Relaxed surfaces of ScCoC2 (Amm2)

Miller indices refer to the conventional cell with roughly a = 3.2 Å, b = 4.4 Å, c = 5.8 Å. A slab's termination, or an adsorbate's site, needn't be the most stable one. Unless it was free, the lattice is the bulk crystal's, which may come from another functional.

A (100) slab (12 C, 6 Co and 6 Sc atoms), relaxed in RPBE:
24
Lattice="4.4794 0 0 0 5.8651 0 0 0 24.7848" pbc="T T F"
Sc 0 0.006 7.836
C 0.693 4.066 9.048
C 3.786 4.066 9.048
Co 2.24 5.183 9.027
C 1.553 1.156 9.069
C 2.927 1.156 9.069
Co 0 2.247 9.103
Sc 2.24 2.955 10.573
Sc 0 0.025 10.89
C 1.55 1.151 12.412
C 2.93 1.151 12.412
Co 0 2.242 12.401
C 0.69 4.084 12.373
C 3.79 4.084 12.373
Co 2.24 5.174 12.383
Sc 2.24 2.957 13.895
Sc 0 0.023 14.212
C 1.546 1.134 15.737
C 2.933 1.134 15.737
C 0.687 4.089 15.716
C 3.792 4.089 15.716
Co 2.24 5.179 15.682
Co 0 2.25 15.758
Sc 2.24 2.939 16.949

A (100) slab with C added as an adsorbate (25 C, 12 Co and 12 Sc atoms), relaxed in RPBE with the first 30 atoms held:
49
Lattice="4.4794 5.8651 0 -4.4794 5.8651 0 0 0 24.7848" pbc="T T F"
Sc 0 0.006 6.586
Sc 0 5.872 6.586
C -0.693 4.066 7.798
C 0.693 4.066 7.798
Co -2.24 5.183 7.777
Co 2.24 5.183 7.777
C -2.927 7.021 7.819
C -1.553 7.021 7.819
C 1.553 7.021 7.819
C 2.927 7.021 7.819
C -0.693 9.932 7.798
C 0.693 9.932 7.798
Co 0 2.247 7.853
Co 0 8.112 7.853
Sc -2.24 2.955 9.323
Sc 2.24 2.955 9.323
Sc 0 0.025 9.64
Sc 0 5.89 9.64
C -0.69 4.084 11.123
C 0.69 4.084 11.123
Co -2.24 5.174 11.133
Co 2.24 5.174 11.133
C -0.69 9.949 11.123
C 0.69 9.949 11.123
Co 0 2.242 11.151
C -2.93 7.016 11.162
C -1.55 7.016 11.162
C 1.55 7.016 11.162
C 2.93 7.016 11.162
Co 0 8.107 11.151
Sc -2.21 8.817 12.651
Sc 2.21 8.817 12.651
Sc 0 11.679 12.93
Sc 0 5.881 12.988
Co 0 2.261 14.305
Co -2.286 5.216 14.363
Co 2.286 5.216 14.363
C -2.943 7.029 14.372
C -1.557 7.019 14.436
C 1.557 7.019 14.436
C 2.943 7.029 14.372
Co 0 8.115 14.491
C -0.691 9.942 14.503
C 0.691 9.942 14.503
C -0.725 4.161 14.619
C 0.725 4.161 14.619
Sc -2.153 2.906 15.738
Sc 2.153 2.906 15.738
C 0 3.581 15.839

A (100) slab with CH3 added as an adsorbate (25 C, 12 Co, 3 H and 12 Sc atoms), relaxed in RPBE with the first 30 atoms held:
52
Lattice="4.4794 5.8651 0 -4.4794 5.8651 0 0 0 24.7848" pbc="T T F"
Sc 0 0.006 6.586
Sc 0 5.872 6.586
C -0.693 4.066 7.798
C 0.693 4.066 7.798
Co -2.24 5.183 7.777
Co 2.24 5.183 7.777
C -2.927 7.021 7.819
C -1.553 7.021 7.819
C 1.553 7.021 7.819
C 2.927 7.021 7.819
C -0.693 9.932 7.798
C 0.693 9.932 7.798
Co 0 2.247 7.853
Co 0 8.112 7.853
Sc -2.24 2.955 9.323
Sc 2.24 2.955 9.323
Sc 0 0.025 9.64
Sc 0 5.89 9.64
C -0.69 4.084 11.123
C 0.69 4.084 11.123
Co -2.24 5.174 11.133
Co 2.24 5.174 11.133
C -0.69 9.949 11.123
C 0.69 9.949 11.123
Co 0 2.242 11.151
C -2.93 7.016 11.162
C -1.55 7.016 11.162
C 1.55 7.016 11.162
C 2.93 7.016 11.162
Co 0 8.107 11.151
Sc -2.24 2.956 12.648
Sc 2.24 2.946 12.708
Sc 0.009 0.018 12.98
Sc -0.009 5.884 12.979
C 0.692 4.075 14.427
Co -2.24 5.179 14.44
Co 2.24 5.181 14.364
C -0.692 9.94 14.428
Co -0.01 2.247 14.46
C -0.682 4.086 14.478
C -2.927 7.02 14.461
C -1.553 7.02 14.461
C 1.545 6.995 14.493
C 2.935 6.994 14.493
Co 0.01 8.112 14.461
C 0.683 9.95 14.479
Sc -2.239 2.939 15.716
Sc 2.238 2.966 15.868
C 2.221 3.067 18.112
H 1.496 3.815 18.487
H -1.279 9.221 18.538
H -2.529 7.969 18.584
